Relaxed crystal structures

Al2Mo4O9 (P-3c1), relaxed in HSE06:
{"group": "P-3c1", "cell": {"a": 4.803, "c": 15.21}, "sites": [["Al", "4d", "1/3", "2/3", 0.0129], ["Mo", "4c", 0, 0, 0.3464], ["Mo", "4d", "1/3", "2/3", 0.3322], ["O", "6f", 0.3223, 0, 0.25], ["O", "12g", 0.3617, 0.3489, 0.0713]]}

Al2Mo4O9 (C2/m), relaxed in r2SCAN+U:
{"group": "C2/m", "cell": {"a": 15.998, "b": 3.087, "c": 7.151, "beta": 87.46}, "sites": [["Al", "4i", 0.8933, 0, 0.4089], ["Mo", "4i", 0.5541, 0, 0.1697], ["Mo", "4i", 0.2345, 0, 0.1911], ["O", "2a", 0, 0, 0], ["O", "4i", 0.6745, 0, 0.0358], ["O", "4i", 0.4416, 0, 0.3424], ["O", "4i", 0.1089, 0, 0.3385], ["O", "4i", 0.7924, 0, 0.3328]]}

Al2Mo4O9 (P321), relaxed in r2SCAN+U:
{"group": "P321", "cell": {"a": 4.991, "c": 14.881}, "sites": [["Al", "2c", 0, 0, 0.4121], ["Al", "2d", "1/3", "2/3", 0.5539], ["Mo", "2c", 0, 0, 0.0982], ["Mo", "2d", "1/3", "2/3", 0.081], ["Mo", "2d", "1/3", "2/3", 0.2794], ["Mo", "2d", "1/3", "2/3", 0.7422], ["O", "3e", 0.3172, 0, 0], ["O", "3f", 0.6934, 0, 0.5], ["O", "6g", 0.3513, 0.3302, 0.8204], ["O", "6g", 0.6504, 0.6876, 0.6428]]}
